Relaxed structures from a DFT study of P substituting for Al at the coincidence interface of NiAl(110) with O-terminated α-quartz SiO2(0001)

They can include metastable forms and reference structures, such as a clean host or a free molecule. Learned potentials proposed many of the starting structures, and made any amorphous part.

A slab (Al91Ni92O96PSi40, net moment 2 μB), relaxed in r2SCAN with the first 54 atoms held:
320
Lattice="8.5906 0 0 0 20.2483 0 0 0 36.5" pbc="T T F"
Si 1.721 12.199 15.049
O 2.204 10.683 15.067
Si 1.805 7.101 15.336
Si 5.924 9.851 15.316
Si 1.688 17.089 15.341
Si 6.051 14.707 15.378
Si 6.151 19.43 15.353
Si 1.35 2.234 15.541
Si 5.831 4.633 15.468
O 5.475 0.411 16.125
O 1.165 8.38 16.137
O 6.087 8.532 16.229
O 5.422 11.062 16.289
O 6.557 13.489 16.318
O 2.344 15.921 16.283
O 1.01 3.581 16.354
O 2.326 6.003 16.386
O 5.229 15.69 16.383
O 0.728 17.831 16.438
O 6.41 18.176 16.367
O 6.87 3.853 16.504
Al 2.36 9.73 16.47
O 1.416 0.973 16.603
O 4.889 5.296 16.65
O 1.46 12.817 16.575
Al 8.49 4.444 17.481
Al 3.287 5 17.531
Al 5.874 12.322 17.498
Al 5.809 16.915 17.548
Al 3.006 16.685 17.829
Al 0.069 16.781 17.811
Al 0.117 0.612 17.944
Al 2.833 0.674 17.907
Al 5.644 0.659 17.853
Al 0.334 8.46 17.875
Al 0.188 12.48 17.932
Al 2.891 12.56 17.924
Ni 1.487 14.754 17.912
Al 5.774 8.43 17.958
Ni 4.417 14.513 18.017
Ni 7.367 14.653 18.017
Al 5.869 4.613 18.116
Ni 4.17 10.477 18.078
Ni 1.561 18.764 18.133
Ni 7.201 18.951 18.122
Ni 7.101 2.482 18.219
Ni 1.925 3.15 18.195
Ni 1.363 6.28 18.234
Ni 4.206 18.799 18.171
Ni 4.3 2.659 18.31
Ni 7.466 6.517 18.319
Ni 7.521 10.481 18.267
Ni 2.962 8.428 18.371
Ni 1.549 10.507 18.466
O 3.619 18.618 6.503
O 4.514 12.817 6.594
O 8.095 16.005 6.606
O 0.291 10.148 6.721
O 0.008 0.394 6.843
O 4.613 2.854 6.845
O 8.557 5.292 6.849
O 4.347 7.271 6.87
O 5.251 11.876 7.678
O 0.922 4.362 7.765
O 5.014 16.924 7.788
O 0.911 19.725 7.816
O 5.272 1.83 7.907
O 0.965 9.303 7.918
Si 7.527 16.323 8.05
Si 3.849 18.122 8.016
O 5.217 6.631 8.068
Si 4.05 12.869 8.143
Si 8.335 10.336 8.232
O 6.293 17.476 8.17
Si 8.287 0.369 8.429
Si 4.066 2.82 8.366
Si 8.296 5.201 8.44
Si 3.971 7.627 8.402
O 2.628 12.287 8.579
O 6.916 9.771 8.678
O 6.962 14.954 8.742
O 2.58 17.402 8.698
O 2.62 2.28 8.757
O 7.056 4.423 9.071
O 2.669 7.04 9.105
O 4.365 9.041 9.066
O 0.115 11.643 9.106
O 4.423 14.099 9.108
O 8.553 17.044 9.09
O 4.403 19.228 9.07
O 7.015 19.92 9.057
O 0.128 1.6 9.385
O 4.447 3.98 9.424
O 0.092 6.423 9.421
Si 5.734 9.573 9.749
Si 1.529 12.128 9.747
Si 5.807 14.618 9.795
Si 1.383 17.335 9.763
Si 5.695 19.638 9.929
Si 1.565 2.074 9.953
Si 5.845 4.386 10.13
Si 1.427 6.998 10.13
O 5.404 10.953 10.512
O 1.347 13.517 10.525
O 1.287 18.724 10.611
O 5.352 0.792 10.682
O 1.101 8.477 10.688
O 5.471 15.913 10.691
O 1.327 3.46 10.763
O 5.668 5.838 10.816
O 6.233 8.461 10.814
O 2.007 10.986 10.79
O 6.308 13.432 10.78
O 1.713 16.149 10.814
O 2.147 0.958 10.962
O 6 18.515 11.057
O 6.157 3.275 11.267
O 1.822 5.999 11.356
Si 1.655 9.666 11.636
Si 5.829 12.111 11.555
Si 1.588 14.736 11.551
Si 6.063 7.13 11.69
Si 5.788 17.074 11.746
Si 1.777 19.814 11.688
Si 5.725 1.824 11.849
Si 1.515 4.524 11.953
O 3.014 9.155 12.329
O 2.977 14.537 12.372
O 7.461 6.893 12.469
O 7.064 11.631 12.46
O 4.531 12.422 12.475
O 0.285 14.747 12.534
O 3.069 19.316 12.513
O 7.15 16.768 12.578
O 4.381 2.007 12.742
O 0.518 10.004 12.729
O 4.487 17.106 12.73
O 0.58 20.117 12.729
O 6.928 1.28 12.768
O 0.124 4.592 12.815
O 4.873 7.338 12.764
O 2.749 4.113 12.926
Si 3.886 13.626 13.338
Si 3.948 8.472 13.431
Si 8.174 15.881 13.443
Si 8.122 11.023 13.493
Si 3.876 18.369 13.533
Si 8.121 0.661 13.641
Si 8.047 5.869 13.562
Si 3.682 3.058 13.719
O 0.822 16.733 14.042
O 4.851 9.607 14.132
O 5.101 14.361 14.114
O 5.176 19.108 14.118
O 0.358 12.251 14.18
O 0.23 1.9 14.435
O 0.664 6.548 14.374
O 4.873 3.827 14.5
O 2.901 13.115 14.499
O 6.825 5.527 14.576
O 3.068 7.731 14.569
O 7.354 10.218 14.66
O 7.588 19.859 14.744
O 2.796 2.309 14.84
O 7.402 15.331 14.755
O 2.925 17.975 14.787
Ni 7.176 16.69 19.714
Ni 4.481 12.611 19.768
Ni 7.213 12.614 19.829
Ni 1.526 16.65 19.841
Ni 4.455 16.678 19.77
Ni 7.221 0.532 19.93
Al 0.121 14.618 19.901
Al 2.967 14.633 19.87
Al 5.849 14.642 19.898
Ni 1.516 0.438 19.989
Ni 4.361 0.495 19.997
Al 0.156 2.54 19.966
Ni 7.339 4.532 20.023
Ni 4.301 4.556 20.021
Al 5.812 6.528 20.041
Al 2.989 6.611 20.009
Ni 7.273 8.544 19.993
Al 5.838 10.586 19.984
Ni 1.553 12.591 20.02
Al 0.063 18.7 19.984
Al 5.799 18.744 19.99
Al 5.796 2.546 20.133
Ni 1.556 4.576 20.141
Ni 4.518 8.578 20.129
Al 2.921 18.692 20.056
Al 2.913 2.481 20.179
Al 0.157 6.569 20.219
Ni 1.478 8.591 20.245
Al 0.076 10.593 20.24
Al 3.06 10.555 20.169
Ni 1.549 14.632 21.881
Ni 7.24 14.642 21.913
Ni 4.417 14.653 21.898
Al 0.069 16.654 21.884
Al 2.983 16.653 21.888
Al 5.831 16.672 21.896
Al 0.076 0.473 22.006
Al 5.824 0.476 22.027
Ni 7.281 2.496 22.037
Al 0.08 12.638 22.014
Al 3.018 12.631 21.996
Al 5.821 12.634 21.956
Ni 1.492 18.681 22.007
Ni 4.403 18.682 22.003
Ni 7.242 18.697 22.002
Al 2.945 0.462 22.053
Ni 1.482 2.495 22.092
Ni 4.39 2.5 22.096
Al 0.102 4.527 22.119
Al 2.963 4.53 22.127
Al 5.832 4.52 22.076
Ni 4.409 6.538 22.055
Ni 7.231 6.526 22.094
Ni 1.587 6.557 22.139
Al 2.997 8.569 22.134
Al 5.866 8.563 22.106
Ni 1.57 10.608 22.139
Ni 4.455 10.595 22.111
Ni 7.205 10.626 22.118
Al 0.076 8.572 22.157
Al 0.108 14.64 23.94
Al 2.962 14.642 23.948
Ni 1.548 16.657 23.871
Ni 1.558 12.612 24.032
Al 5.827 14.654 23.959
Ni 4.399 16.683 23.96
Ni 7.234 16.664 23.952
Al 0.099 18.694 24.009
Al 2.937 18.7 24.013
Al 5.826 18.692 24.03
Ni 1.505 0.491 24.053
Ni 4.404 0.471 24.058
Ni 7.252 0.457 24.068
Al 0.083 2.513 24.108
Al 2.953 2.501 24.099
Al 5.841 2.486 24.107
Ni 4.417 4.502 24.135
Al 2.996 6.544 24.148
Al 5.82 6.541 24.14
Al 0.1 6.55 24.13
Ni 4.419 8.568 24.129
Al 0.095 10.602 24.101
Al 2.988 10.599 24.108
Al 5.835 10.608 24.13
Ni 4.419 12.622 24.089
Ni 7.223 12.635 24.053
Ni 1.526 4.542 24.157
Ni 7.251 4.53 24.166
Ni 1.537 8.578 24.166
Ni 7.261 8.576 24.154
Ni 4.351 14.677 25.932
Al 0.197 16.66 25.86
Al 0.096 12.629 26
Ni 1.528 14.616 26.001
Ni 7.311 14.664 25.96
Al 2.92 16.672 25.955
Al 5.769 16.665 26.036
Ni 4.33 18.697 25.998
Ni 7.319 18.672 26.025
Al 5.83 0.409 26.112
Al 0.107 0.479 26.063
Al 2.94 0.479 26.051
Ni 1.529 2.504 26.11
Ni 4.396 2.476 26.121
Ni 7.256 2.488 26.132
Al 2.974 4.517 26.149
Ni 1.567 6.563 26.13
Ni 7.24 6.556 26.136
Al 2.99 8.589 26.139
Al 5.817 8.587 26.143
Ni 1.526 10.602 26.108
Ni 4.407 10.616 26.095
Ni 7.264 10.613 26.109
Al 2.992 12.619 26.106
Ni 1.51 18.72 26.085
Al 0.104 4.549 26.192
Al 5.817 4.521 26.186
Ni 4.399 6.556 26.204
Al 0.102 8.55 26.189
Al 5.782 12.706 26.199
Ni 7.436 16.653 27.696
Ni 7.354 12.635 27.94
Ni 1.472 12.668 27.929
Ni 5.844 14.724 27.933
Ni 4.224 16.603 27.942
Ni 5.784 18.558 27.947
Ni 1.535 0.444 27.994
Ni 4.331 0.482 28.022
Ni 7.32 0.491 28.023
Ni 1.512 16.67 27.966
Ni 1.571 4.486 28.072
Ni 0.116 6.476 28.106
Ni 1.574 8.645 28.091
Ni 4.385 8.674 28.076
Ni 7.238 8.664 28.094
Al 3.011 14.579 28.056
Al 3.021 18.685 28.137
Al 0.121 2.481 28.234
Al 2.957 2.486 28.238
Al 5.818 2.452 28.17
Ni 7.249 4.488 28.159
Ni 4.361 4.574 28.168
Al 5.904 6.654 28.228
Al 0.115 10.668 28.222
Al 2.951 10.69 28.166
Al 5.845 10.665 28.156
Al 0.052 14.625 28.217
Al 0.034 18.723 28.236
Al 2.878 6.59 28.273
Al 6.006 16.733 29.502
P 8.552 16.674 29.686
Al 5.838 20.014 29.678
Al 0.101 8.004 29.789
Al 5.82 4.547 29.999

A slab (Al91Ni92O96PSi40, net moment 2.1 μB), relaxed in r2SCAN with the first 54 atoms held:
320
Lattice="8.5906 0 0 0 20.2483 0 0 0 36.5" pbc="T T F"
Si 1.721 12.199 15.049
O 2.204 10.683 15.067
Si 1.805 7.101 15.336
Si 5.924 9.851 15.316
Si 1.688 17.089 15.341
Si 6.051 14.707 15.378
Si 6.151 19.43 15.353
Si 1.35 2.234 15.541
Si 5.831 4.633 15.468
O 5.475 0.411 16.125
O 1.165 8.38 16.137
O 6.087 8.532 16.229
O 5.422 11.062 16.289
O 6.557 13.489 16.318
O 2.344 15.921 16.283
O 1.01 3.581 16.354
O 2.326 6.003 16.386
O 5.229 15.69 16.383
O 0.728 17.831 16.438
O 6.41 18.176 16.367
O 6.87 3.853 16.504
Al 2.36 9.73 16.47
O 1.416 0.973 16.603
O 4.889 5.296 16.65
O 1.46 12.817 16.575
Al 8.49 4.444 17.481
Al 3.287 5 17.531
Al 5.874 12.322 17.498
Al 5.809 16.915 17.548
Al 3.006 16.685 17.829
Al 0.069 16.781 17.811
Al 0.117 0.612 17.944
Al 2.833 0.674 17.907
Al 5.644 0.659 17.853
Al 0.334 8.46 17.875
Al 0.188 12.48 17.932
Al 2.891 12.56 17.924
Ni 1.487 14.754 17.912
Al 5.774 8.43 17.958
Ni 4.417 14.513 18.017
Ni 7.367 14.653 18.017
Al 5.869 4.613 18.116
Ni 4.17 10.477 18.078
Ni 1.561 18.764 18.133
Ni 7.201 18.951 18.122
Ni 7.101 2.482 18.219
Ni 1.925 3.15 18.195
Ni 1.363 6.28 18.234
Ni 4.206 18.799 18.171
Ni 4.3 2.659 18.31
Ni 7.466 6.517 18.319
Ni 7.521 10.481 18.267
Ni 2.962 8.428 18.371
Ni 1.549 10.507 18.466
O 3.618 18.617 6.505
O 4.513 12.817 6.594
O 8.095 16.003 6.606
O 0.291 10.148 6.721
O 0.012 0.392 6.844
O 4.612 2.854 6.846
O 8.557 5.292 6.85
O 4.348 7.27 6.87
O 5.251 11.876 7.677
O 0.922 4.362 7.765
O 5.014 16.923 7.787
O 0.913 19.723 7.819
O 5.272 1.829 7.907
O 0.965 9.303 7.919
Si 3.85 18.121 8.017
O 5.217 6.63 8.069
Si 4.05 12.869 8.143
Si 7.527 16.322 8.05
Si 8.335 10.336 8.233
O 6.293 17.475 8.17
Si 8.288 0.368 8.43
Si 4.066 2.82 8.366
Si 8.296 5.2 8.441
Si 3.971 7.627 8.402
O 2.628 12.286 8.579
O 6.916 9.77 8.678
O 6.962 14.953 8.743
O 2.581 17.4 8.7
O 2.62 2.279 8.758
O 7.056 4.423 9.072
O 2.669 7.039 9.106
O 4.365 9.04 9.066
O 0.115 11.643 9.105
O 4.423 14.099 9.107
O 8.554 17.043 9.09
O 4.404 19.226 9.072
O 7.016 19.919 9.057
O 0.128 1.6 9.385
O 4.447 3.98 9.424
O 0.093 6.423 9.422
Si 5.734 9.573 9.749
Si 1.528 12.128 9.747
Si 5.806 14.618 9.796
Si 1.383 17.334 9.764
Si 5.696 19.638 9.93
Si 1.565 2.074 9.953
Si 5.845 4.386 10.13
Si 1.427 6.998 10.13
O 5.404 10.954 10.512
O 1.347 13.518 10.524
O 1.288 18.725 10.61
O 5.353 0.792 10.682
O 1.102 8.476 10.689
O 5.469 15.915 10.688
O 1.326 3.461 10.762
O 5.669 5.838 10.815
O 6.234 8.462 10.815
O 2.006 10.987 10.791
O 6.305 13.434 10.782
O 1.712 16.15 10.817
O 2.147 0.959 10.964
O 6.001 18.516 11.059
O 6.156 3.275 11.268
O 1.823 5.999 11.357
Si 1.655 9.666 11.636
Si 5.829 12.111 11.556
Si 1.589 14.736 11.552
Si 6.063 7.13 11.69
Si 5.788 17.074 11.746
Si 1.778 19.813 11.689
Si 5.726 1.824 11.849
Si 1.515 4.523 11.953
O 3.015 9.156 12.329
O 2.979 14.535 12.37
O 7.461 6.892 12.469
O 7.066 11.63 12.459
O 4.532 12.419 12.478
O 0.287 14.745 12.536
O 3.071 19.315 12.512
O 7.151 16.765 12.576
O 4.382 2.005 12.743
O 0.518 10.002 12.729
O 4.488 17.105 12.73
O 0.581 20.116 12.73
O 6.93 1.28 12.766
O 0.125 4.592 12.815
O 4.873 7.338 12.764
O 2.749 4.112 12.925
Si 3.886 13.625 13.338
Si 3.949 8.472 13.431
Si 8.174 15.88 13.444
Si 8.122 11.023 13.493
Si 3.877 18.368 13.533
Si 8.122 0.66 13.641
Si 8.047 5.868 13.562
Si 3.683 3.057 13.719
O 0.822 16.733 14.042
O 4.851 9.607 14.132
O 5.102 14.36 14.113
O 5.176 19.108 14.118
O 0.359 12.251 14.18
O 0.23 1.899 14.435
O 0.664 6.548 14.374
O 4.874 3.826 14.5
O 2.901 13.116 14.5
O 6.825 5.526 14.576
O 3.068 7.731 14.569
O 7.354 10.218 14.659
O 7.587 19.859 14.744
O 2.796 2.309 14.84
O 7.402 15.331 14.755
O 2.925 17.974 14.787
Ni 7.178 16.688 19.715
Ni 4.483 12.615 19.762
Ni 7.212 12.614 19.826
Ni 1.527 16.649 19.844
Ni 4.456 16.68 19.776
Ni 7.224 0.536 19.928
Al 0.12 14.618 19.902
Al 2.968 14.635 19.876
Al 5.85 14.644 19.904
Ni 1.517 0.437 19.991
Ni 4.363 0.495 20
Al 0.16 2.539 19.967
Ni 7.341 4.528 20.023
Ni 4.294 4.556 20.012
Al 5.807 6.529 20.034
Al 2.986 6.613 20.003
Ni 7.269 8.546 19.995
Al 5.834 10.588 19.984
Ni 1.552 12.592 20.023
Al 0.063 18.7 19.982
Al 5.807 18.744 19.988
Al 5.796 2.546 20.134
Ni 1.555 4.577 20.139
Ni 4.513 8.581 20.127
Al 2.921 18.691 20.055
Al 2.913 2.479 20.182
Al 0.156 6.571 20.215
Ni 1.478 8.594 20.245
Al 0.074 10.596 20.239
Al 3.06 10.561 20.169
Ni 1.541 14.635 21.89
Ni 7.244 14.639 21.923
Ni 4.423 14.665 21.91
Al 0.065 16.653 21.889
Al 2.982 16.656 21.895
Al 5.846 16.673 21.902
Al 0.087 0.479 22.017
Al 5.836 0.478 22.023
Ni 7.288 2.5 22.037
Ni 4.399 6.539 22.041
Al 0.075 12.638 22.018
Al 3.018 12.636 21.997
Al 5.819 12.634 21.959
Ni 1.481 18.681 22.003
Ni 4.419 18.682 21.984
Ni 7.259 18.699 22.008
Al 2.948 0.46 22.052
Ni 1.491 2.496 22.109
Ni 4.388 2.496 22.103
Al 0.102 4.527 22.112
Al 2.96 4.529 22.125
Al 5.828 4.521 22.063
Ni 7.224 6.528 22.081
Ni 1.587 6.558 22.132
Al 2.994 8.572 22.134
Al 5.854 8.563 22.104
Ni 1.569 10.611 22.135
Ni 4.449 10.597 22.116
Ni 7.197 10.616 22.113
Al 0.07 8.574 22.151
Al 2.964 14.648 23.947
Ni 1.526 16.666 23.88
Ni 4.42 0.454 24.04
Ni 1.558 12.615 24.035
Al 0.107 14.642 23.954
Al 5.829 14.657 23.968
Ni 4.422 16.673 23.95
Ni 7.248 16.672 24
Al 0.102 18.709 24.028
Al 2.959 18.693 23.97
Al 5.845 18.683 24.015
Ni 1.54 0.504 24.081
Ni 7.259 0.483 24.069
Al 0.086 2.511 24.124
Al 2.987 2.502 24.128
Al 5.834 2.488 24.105
Ni 1.51 4.535 24.15
Ni 4.421 4.505 24.112
Ni 7.249 4.538 24.144
Al 2.977 6.546 24.145
Al 0.093 6.552 24.109
Al 5.806 6.551 24.116
Ni 4.402 8.563 24.147
Ni 7.25 8.579 24.142
Al 0.086 10.608 24.095
Al 2.98 10.602 24.111
Al 5.824 10.61 24.129
Ni 4.415 12.628 24.095
Ni 7.216 12.636 24.056
Ni 1.526 8.584 24.157
Ni 4.35 14.676 25.949
Al 0.196 16.669 25.921
Al 2.917 16.666 25.913
Ni 4.343 18.658 25.944
Al 0.089 12.635 26.004
Ni 1.542 14.622 26
Ni 7.299 14.684 25.968
Ni 1.602 18.74 26.011
Al 5.846 0.344 26.094
Al 0.124 0.478 26.09
Al 3.039 0.507 26.082
Ni 1.553 2.502 26.111
Ni 7.208 2.481 26.14
Al 2.955 4.519 26.099
Al 5.799 4.589 26.142
Ni 1.511 6.558 26.131
Ni 7.242 6.578 26.086
Al 2.957 8.596 26.147
Al 5.81 8.587 26.146
Ni 1.51 10.605 26.102
Ni 4.398 10.608 26.102
Ni 7.248 10.622 26.104
Al 2.988 12.614 26.114
Al 5.791 16.669 26.1
Ni 7.306 18.649 26.054
Al 0.062 4.531 26.214
Ni 4.366 6.597 26.187
Al 0.079 8.565 26.171
Al 5.774 12.707 26.209
Ni 4.523 2.521 26.268
Ni 7.465 16.691 27.843
Ni 1.47 12.643 27.936
Ni 7.344 12.629 27.948
Ni 5.864 14.744 27.947
Ni 4.158 16.576 27.898
Ni 1.668 0.495 27.99
Ni 1.579 4.488 28.045
Ni 1.543 16.633 27.996
Ni 5.691 18.59 28.002
Al 0.273 18.746 28.011
Ni 7.305 0.373 28.09
Ni 4.461 0.581 28.071
P 6.053 2.201 28.053
Ni 4.227 4.782 28.077
Ni 8.585 6.358 28.102
Ni 4.384 8.65 28.078
Ni 7.228 8.632 28.093
Ni 1.504 8.66 28.086
Al 3.008 14.54 28.086
Al 0.065 14.618 28.122
Al 3.108 18.715 28.14
Al 0.181 2.442 28.194
Ni 7.071 4.283 28.154
Al 5.938 6.577 28.242
Al 5.838 10.645 28.159
Al 0.086 10.664 28.227
Al 2.937 10.667 28.167
Al 3.008 2.554 28.27
Al 2.776 6.658 28.278
Al 5.808 16.623 29.505
Al 5.37 3.835 29.805
Al 0.09 7.892 29.768
Al 0.065 16.872 29.921
Al 7.008 19.017 29.881

A slab (Al92Ni92O96Si40, net moment 1.4 μB), relaxed in r2SCAN with the first 54 atoms held:
320
Lattice="8.5906 0 0 0 20.2483 0 0 0 36.5" pbc="T T F"
Si 1.721 12.199 15.049
O 2.204 10.683 15.067
Si 1.805 7.101 15.336
Si 5.924 9.851 15.316
Si 1.688 17.089 15.341
Si 6.051 14.707 15.378
Si 6.151 19.43 15.353
Si 1.35 2.234 15.541
Si 5.831 4.633 15.468
O 5.475 0.411 16.125
O 1.165 8.38 16.137
O 6.087 8.532 16.229
O 5.422 11.062 16.289
O 6.557 13.489 16.318
O 2.344 15.921 16.283
O 1.01 3.581 16.354
O 2.326 6.003 16.386
O 5.229 15.69 16.383
O 0.728 17.831 16.438
O 6.41 18.176 16.367
O 6.87 3.853 16.504
Al 2.36 9.73 16.47
O 1.416 0.973 16.603
O 4.889 5.296 16.65
O 1.46 12.817 16.575
Al 8.49 4.444 17.481
Al 3.287 5 17.531
Al 5.874 12.322 17.498
Al 5.809 16.915 17.548
Al 3.006 16.685 17.829
Al 0.069 16.781 17.811
Al 0.117 0.612 17.944
Al 2.833 0.674 17.907
Al 5.644 0.659 17.853
Al 0.334 8.46 17.875
Al 0.188 12.48 17.932
Al 2.891 12.56 17.924
Ni 1.487 14.754 17.912
Al 5.774 8.43 17.958
Ni 4.417 14.513 18.017
Ni 7.367 14.653 18.017
Al 5.869 4.613 18.116
Ni 4.17 10.477 18.078
Ni 1.561 18.764 18.133
Ni 7.201 18.951 18.122
Ni 7.101 2.482 18.219
Ni 1.925 3.15 18.195
Ni 1.363 6.28 18.234
Ni 4.206 18.799 18.171
Ni 4.3 2.659 18.31
Ni 7.466 6.517 18.319
Ni 7.521 10.481 18.267
Ni 2.962 8.428 18.371
Ni 1.549 10.507 18.466
O 3.617 18.621 6.504
O 4.514 12.818 6.594
O 8.092 16.006 6.605
O 0.29 10.148 6.721
O 0.009 0.394 6.842
O 4.613 2.855 6.845
O 8.556 5.293 6.849
O 4.348 7.27 6.87
O 5.251 11.877 7.678
O 0.921 4.362 7.764
O 5.012 16.925 7.787
O 0.911 19.724 7.815
O 5.272 1.83 7.906
O 0.965 9.303 7.918
Si 7.525 16.324 8.05
Si 3.848 18.123 8.016
O 5.217 6.63 8.069
Si 4.05 12.87 8.143
Si 8.335 10.337 8.232
O 6.291 17.477 8.17
Si 8.287 0.369 8.428
Si 4.066 2.82 8.366
Si 8.296 5.201 8.44
Si 3.971 7.627 8.402
O 2.628 12.287 8.579
O 6.916 9.771 8.677
O 6.961 14.955 8.741
O 2.579 17.402 8.698
O 2.62 2.279 8.757
O 7.056 4.423 9.072
O 2.669 7.04 9.105
O 4.365 9.041 9.066
O 0.115 11.643 9.105
O 4.423 14.1 9.108
O 8.552 17.045 9.089
O 4.403 19.228 9.071
O 7.014 19.92 9.056
O 0.129 1.6 9.385
O 4.447 3.979 9.425
O 0.092 6.423 9.421
Si 5.734 9.573 9.749
Si 1.529 12.128 9.747
Si 5.807 14.618 9.795
Si 1.382 17.335 9.763
Si 5.695 19.638 9.929
Si 1.565 2.074 9.952
Si 5.845 4.386 10.131
Si 1.427 6.998 10.13
O 5.404 10.953 10.513
O 1.347 13.517 10.525
O 1.287 18.725 10.611
O 5.352 0.792 10.682
O 1.101 8.476 10.689
O 5.471 15.913 10.691
O 1.327 3.46 10.762
O 5.668 5.838 10.816
O 6.234 8.461 10.814
O 2.007 10.986 10.79
O 6.307 13.432 10.779
O 1.712 16.149 10.814
O 2.147 0.958 10.962
O 6 18.515 11.057
O 6.157 3.275 11.268
O 1.823 5.998 11.356
Si 1.655 9.666 11.635
Si 5.829 12.112 11.555
Si 1.588 14.736 11.551
Si 6.063 7.13 11.69
Si 5.788 17.075 11.746
Si 1.777 19.813 11.689
Si 5.725 1.824 11.849
Si 1.515 4.523 11.953
O 3.014 9.156 12.33
O 2.977 14.538 12.372
O 7.461 6.892 12.469
O 7.064 11.632 12.461
O 4.531 12.423 12.475
O 0.284 14.746 12.534
O 3.07 19.316 12.513
O 7.15 16.768 12.578
O 4.381 2.006 12.743
O 0.517 10.004 12.728
O 4.487 17.106 12.729
O 0.58 20.117 12.73
O 6.929 1.28 12.767
O 0.125 4.592 12.815
O 4.872 7.339 12.763
O 2.749 4.112 12.926
Si 3.886 13.626 13.338
Si 3.948 8.472 13.431
Si 8.174 15.881 13.444
Si 8.121 11.024 13.493
Si 3.876 18.369 13.533
Si 8.121 0.66 13.641
Si 8.047 5.868 13.561
Si 3.683 3.058 13.72
O 0.822 16.733 14.042
O 4.851 9.607 14.132
O 5.102 14.361 14.113
O 5.176 19.108 14.118
O 0.359 12.251 14.18
O 0.23 1.9 14.435
O 0.664 6.548 14.374
O 4.873 3.827 14.5
O 2.901 13.115 14.5
O 6.825 5.526 14.576
O 3.068 7.731 14.57
O 7.354 10.218 14.66
O 7.588 19.859 14.744
O 2.796 2.309 14.84
O 7.402 15.331 14.755
O 2.925 17.975 14.787
Ni 7.176 16.691 19.718
Ni 4.482 12.613 19.767
Ni 7.213 12.614 19.829
Ni 1.525 16.649 19.845
Ni 4.454 16.679 19.775
Ni 7.222 0.535 19.925
Al 0.118 14.62 19.904
Al 2.968 14.635 19.877
Al 5.849 14.644 19.905
Ni 1.517 0.438 19.988
Ni 4.359 0.495 19.992
Al 0.159 2.541 19.962
Ni 7.339 4.529 20.028
Ni 4.3 4.556 20.018
Al 5.812 6.529 20.04
Al 2.99 6.613 20.007
Ni 7.273 8.547 19.994
Al 5.837 10.589 19.983
Ni 1.552 12.594 20.022
Al 0.062 18.7 19.981
Al 5.801 18.744 19.986
Al 5.796 2.548 20.131
Ni 1.558 4.579 20.14
Ni 4.518 8.582 20.127
Al 2.918 18.691 20.055
Al 2.913 2.482 20.178
Al 0.157 6.571 20.218
Ni 1.479 8.593 20.245
Al 0.077 10.596 20.239
Al 3.06 10.561 20.169
Ni 1.541 14.64 21.89
Ni 7.24 14.643 21.927
Ni 4.419 14.664 21.91
Al 0.061 16.656 21.892
Al 2.978 16.658 21.9
Al 5.836 16.675 21.905
Al 0.081 0.478 22.004
Al 2.943 0.464 22.049
Al 5.827 0.48 22.017
Ni 7.287 2.502 22.031
Al 0.078 12.641 22.019
Al 3.018 12.638 21.998
Al 5.82 12.638 21.96
Ni 1.48 18.683 22.006
Ni 4.409 18.686 21.985
Ni 7.248 18.701 22
Ni 1.486 2.498 22.096
Ni 4.388 2.501 22.093
Al 0.106 4.531 22.117
Al 2.967 4.534 22.126
Al 5.829 4.524 22.072
Ni 4.408 6.544 22.054
Ni 7.232 6.527 22.096
Ni 1.59 6.56 22.138
Al 2.998 8.573 22.131
Al 5.865 8.565 22.103
Ni 1.571 10.612 22.137
Ni 4.456 10.601 22.11
Ni 7.203 10.623 22.112
Al 0.077 8.575 22.155
Ni 1.52 16.672 23.89
Ni 4.409 0.479 24.041
Ni 7.255 0.482 24.046
Ni 1.559 12.618 24.034
Al 0.103 14.647 23.956
Al 2.961 14.651 23.951
Al 5.822 14.658 23.972
Ni 4.412 16.683 23.965
Ni 7.231 16.673 23.997
Al 0.081 18.703 24.018
Al 2.952 18.7 23.976
Al 5.826 18.698 24.014
Ni 1.508 0.495 24.066
Al 0.087 2.516 24.108
Al 2.958 2.505 24.099
Al 5.843 2.495 24.094
Ni 4.421 4.506 24.139
Al 2.999 6.546 24.147
Al 5.821 6.544 24.14
Al 0.102 6.554 24.127
Ni 4.42 8.572 24.126
Ni 7.261 8.579 24.148
Al 0.095 10.606 24.099
Al 2.986 10.603 24.107
Al 5.835 10.612 24.128
Ni 4.415 12.627 24.096
Ni 7.219 12.639 24.058
Ni 1.53 4.546 24.153
Ni 7.253 4.54 24.156
Ni 1.539 8.581 24.161
Al 0.173 16.666 25.919
Al 2.905 16.67 25.927
Al 0.093 12.627 26.003
Ni 1.534 14.621 26.001
Ni 4.343 14.675 25.955
Ni 7.293 14.675 25.973
Ni 1.558 18.727 26.001
Ni 4.337 18.677 25.961
Ni 7.259 18.653 26.036
Al 5.836 0.407 26.097
Al 0.083 0.479 26.083
Al 2.987 0.484 26.055
Ni 1.534 2.497 26.107
Ni 4.418 2.488 26.112
Ni 7.251 2.492 26.112
Ni 1.566 6.559 26.124
Ni 7.248 6.554 26.133
Al 2.991 8.583 26.137
Al 5.819 8.581 26.14
Ni 1.526 10.594 26.105
Ni 4.407 10.608 26.091
Ni 7.262 10.61 26.107
Al 2.99 12.613 26.115
Al 5.776 16.665 26.098
Al 0.11 4.542 26.184
Al 2.975 4.513 26.152
Al 5.828 4.524 26.188
Ni 4.4 6.55 26.205
Al 0.103 8.549 26.183
Al 5.777 12.704 26.211
Ni 7.441 16.662 27.841
Ni 1.471 12.637 27.937
Ni 7.353 12.613 27.948
Ni 4.155 16.56 27.911
Ni 4.401 0.445 27.997
Ni 1.607 0.462 27.971
Ni 5.854 14.732 27.956
Ni 1.51 16.628 27.998
Ni 5.687 18.57 28.002
Al 0.19 18.743 27.992
Ni 7.242 0.4 28.075
Ni 1.566 4.454 28.072
Ni 0.121 6.456 28.104
Ni 1.574 8.626 28.088
Ni 7.24 8.645 28.09
Ni 4.387 8.655 28.073
Al 2.993 14.537 28.089
Al 0.058 14.607 28.133
Al 3.039 18.662 28.134
Al 0.109 2.429 28.204
Al 5.838 2.42 28.165
Al 2.994 2.468 28.227
Ni 7.27 4.457 28.156
Ni 4.368 4.561 28.169
Al 5.912 6.634 28.223
Al 0.113 10.647 28.221
Al 5.843 10.645 28.154
Al 2.954 10.672 28.165
Al 2.872 6.568 28.268
Al 5.805 16.633 29.525
Al 0.102 7.983 29.788
Al 0.018 16.913 29.921
Al 6.95 19.089 29.887
Al 5.838 4.519 29.989
